Relaxed crystal structures

CuCr2S3Br (R-3m), relaxed in r2SCAN+rVV10:
{"group": "R-3m", "cell": {"a": 7.106, "c": 17.397}, "sites": [["Cu", "6c", 0, 0, 0.0902], ["Cr", "3b", 0, 0, 0.5], ["Cr", "9e", 0.5, 0, 0], ["S", "18h", 0.1807, 0.8193, 0.0779], ["Br", "6c", 0, 0, 0.2464]]}

CrSCl (I41/a), relaxed in r2SCAN+rVV10:
{"group": "I4_1/a", "origin": 1, "cell": {"a": 9.7, "c": 10.022}, "sites": [["Cr", "16f", 0.1329, 0.1233, 0.1232], ["S", "16f", 0.8882, 0.1273, 0.1121], ["Cl", "16f", 0.3736, 0.1285, 0.1107]]}

Cr2SeSI2 (P21/m), relaxed in r2SCAN+rVV10:
{"group": "P2_1/m", "cell": {"a": 9.708, "b": 3.73, "c": 8.8, "beta": 90.16}, "sites": [["Cr", "2e", 0.1346, 0.25, 0.1154], ["Cr", "2e", 0.6164, 0.25, 0.1171], ["S", "2e", 0.376, 0.25, 0.0583], ["Se", "2e", 0.8746, 0.25, 0.0779], ["I", "2e", 0.14, 0.75, 0.3393], ["I", "2e", 0.6114, 0.75, 0.3398]]}

Cr2Se2S (Pbcn), relaxed in r2SCAN+rVV10:
{"group": "Pbcn", "cell": {"a": 9.13, "b": 6.267, "c": 6.396}, "sites": [["Cr", "8d", 0.0986, 0.242, 0.0352], ["Se", "8d", 0.1558, 0.3924, 0.3974], ["S", "4c", 0, 0.9525, 0.25]]}

Cr2Te2S (Pbcn), relaxed in r2SCAN+rVV10:
{"group": "Pbcn", "cell": {"a": 9.832, "b": 6.62, "c": 6.638}, "sites": [["Cr", "8d", 0.0911, 0.2279, 0.0298], ["Te", "8d", 0.1581, 0.3945, 0.3977], ["S", "4c", 0, 0.9584, 0.25]]}

Cr2Se2S (Pna21), relaxed in r2SCAN+rVV10:
{"group": "Pna2_1", "cell": {"a": 6.498, "b": 6.292, "c": 8.947}, "sites": [["Cr", "4a", 0.03, -0.0004, 0.101], ["Cr", "4a", 0.445, 0.0149, 0.888], ["Se", "4a", 0.3905, 0.14, 0.1513], ["S", "4a", 0.0901, 0.1393, 0.8441], ["Se", "4a", 0.2375, 0.6961, -0.0049]]}

Cr2Se2S (C2/c), relaxed in r2SCAN+rVV10:
{"group": "C2/c", "cell": {"a": 10.815, "b": 6.227, "c": 6.559, "beta": 121.68}, "sites": [["Cr", "8f", 0.0917, 0.7596, 0.0381], ["Se", "8f", 0.1553, 0.5944, 0.75], ["S", "4e", 0, 0.9478, 0.25]]}

Cr2Se2S (P-1), relaxed in r2SCAN+rVV10:
{"group": "P-1", "cell": {"a": 6.738, "b": 6.61, "c": 6.859, "alpha": 54.25, "beta": 53.85, "gamma": 55.09}, "sites": [["Cr", "1a", 0, 0, 0], ["Cr", "1h", 0.5, 0.5, 0.5], ["Cr", "2i", 0.3411, 0.3132, 0.3285], ["S", "2i", 0.6032, 0.8977, 0.2716], ["Se", "2i", 0.248, 0.5747, 0.9211], ["Se", "2i", 0.9058, 0.2485, 0.5987]]}

Cr2Se2S (C2/c), relaxed in r2SCAN+rVV10:
{"group": "C2/c", "cell": {"a": 6.19, "b": 10.593, "c": 11.435, "beta": 88.57}, "sites": [["Cr", "4a", 0, 0, 0], ["Cr", "4e", 0, 0.6546, 0.25], ["Cr", "8f", -0.0029, 0.6656, 0.9924], ["S", "8f", 0.6615, 0.0065, 0.1117], ["Se", "8f", 0.1668, 0.1615, 0.1275], ["Se", "8f", 0.1599, 0.832, 0.1273]]}

Cr2Se2S (P21/m), relaxed in r2SCAN+rVV10:
{"group": "P2_1/m", "cell": {"a": 6.114, "b": 3.555, "c": 9.055, "beta": 103.84}, "sites": [["Cr", "2e", 0.1445, 0.25, 0.1604], ["Cr", "2e", 0.2862, 0.25, 0.5159], ["Se", "2e", 0.7572, 0.25, 0.9992], ["Se", "2e", 0.9643, 0.25, 0.653], ["S", "2e", 0.5164, 0.25, 0.3384]]}
